Relaxed structures: Ca2SbH

In Ca2SbH, every Sb atom was replaced by P or As. Each began in the structure of Ca2SbH, and the atoms and the lattice relaxed within its symmetry.

Ca2SbH (P4/nmm), relaxed in HSE06 (VASP):
{"group": "P4/nmm", "origin": 2, "cell": {"a": 4.609, "c": 8.645}, "sites": [["Ca", "2a", 0.25, 0.75, 0], ["Ca", "2c", 0.25, 0.25, 0.6493], ["H", "2c", 0.25, 0.25, 0.9141], ["Sb", "2c", 0.25, 0.25, 0.2775]]}

Ca2SbH (P4/nmm), relaxed in r2SCAN (VASP):
{"group": "P4/nmm", "origin": 2, "cell": {"a": 4.603, "c": 8.658}, "sites": [["Ca", "2a", 0.25, 0.75, 0], ["Ca", "2c", 0.25, 0.25, 0.6495], ["H", "2c", 0.25, 0.25, 0.9143], ["Sb", "2c", 0.25, 0.25, 0.278]]}

Ca2PH (P4/nmm), relaxed in PBEsol (VASP):
{"group": "P4/nmm", "origin": 2, "cell": {"a": 4.292, "c": 7.981}, "sites": [["Ca", "2a", 0.25, 0.75, 0], ["Ca", "2c", 0.25, 0.25, 0.6378], ["H", "2c", 0.25, 0.25, 0.9105], ["P", "2c", 0.25, 0.25, 0.2741]]}

Ca2PH (P4/nmm), relaxed in r2SCAN (VASP):
{"group": "P4/nmm", "origin": 2, "cell": {"a": 4.34, "c": 8.06}, "sites": [["Ca", "2a", 0.25, 0.75, 0], ["Ca", "2c", 0.25, 0.25, 0.6379], ["H", "2c", 0.25, 0.25, 0.9103], ["P", "2c", 0.25, 0.25, 0.275]]}

Ca2AsH (P4/nmm), relaxed in PBEsol (VASP):
{"group": "P4/nmm", "origin": 2, "cell": {"a": 4.363, "c": 8.153}, "sites": [["As", "2c", 0.25, 0.25, 0.2753], ["Ca", "2a", 0.25, 0.75, 0], ["Ca", "2c", 0.25, 0.25, 0.6411], ["H", "2c", 0.25, 0.25, 0.9119]]}

Ca2AsH (P4/nmm), relaxed in r2SCAN (VASP):
{"group": "P4/nmm", "origin": 2, "cell": {"a": 4.408, "c": 8.226}, "sites": [["As", "2c", 0.25, 0.25, 0.2761], ["Ca", "2a", 0.25, 0.75, 0], ["Ca", "2c", 0.25, 0.25, 0.6409], ["H", "2c", 0.25, 0.25, 0.9115]]}

Ca2AsH (P4/nmm), held on the lattice of Ca2SbH, relaxed in HSE06 (VASP):
{"group": "P4/nmm", "origin": 2, "cell": {"a": 4.609, "c": 8.645}, "sites": [["As", "2c", 0.25, 0.25, 0.2731], ["Ca", "2a", 0.25, 0.75, 0], ["Ca", "2c", 0.25, 0.25, 0.6445], ["H", "2c", 0.25, 0.25, 0.9122]]}

Ca2AsH (P4/nmm), held on the lattice of Ca2SbH, relaxed in PBEsol (VASP):
{"group": "P4/nmm", "origin": 2, "cell": {"a": 4.545, "c": 8.565}, "sites": [["As", "2c", 0.25, 0.25, 0.2726], ["Ca", "2a", 0.25, 0.75, 0], ["Ca", "2c", 0.25, 0.25, 0.6453], ["H", "2c", 0.25, 0.25, 0.9131]]}

Ca2AsH (P4/nmm), held on the lattice of Ca2SbH, relaxed in r2SCAN (VASP):
{"group": "P4/nmm", "origin": 2, "cell": {"a": 4.603, "c": 8.657}, "sites": [["As", "2c", 0.25, 0.25, 0.2736], ["Ca", "2a", 0.25, 0.75, 0], ["Ca", "2c", 0.25, 0.25, 0.6448], ["H", "2c", 0.25, 0.25, 0.9124]]}
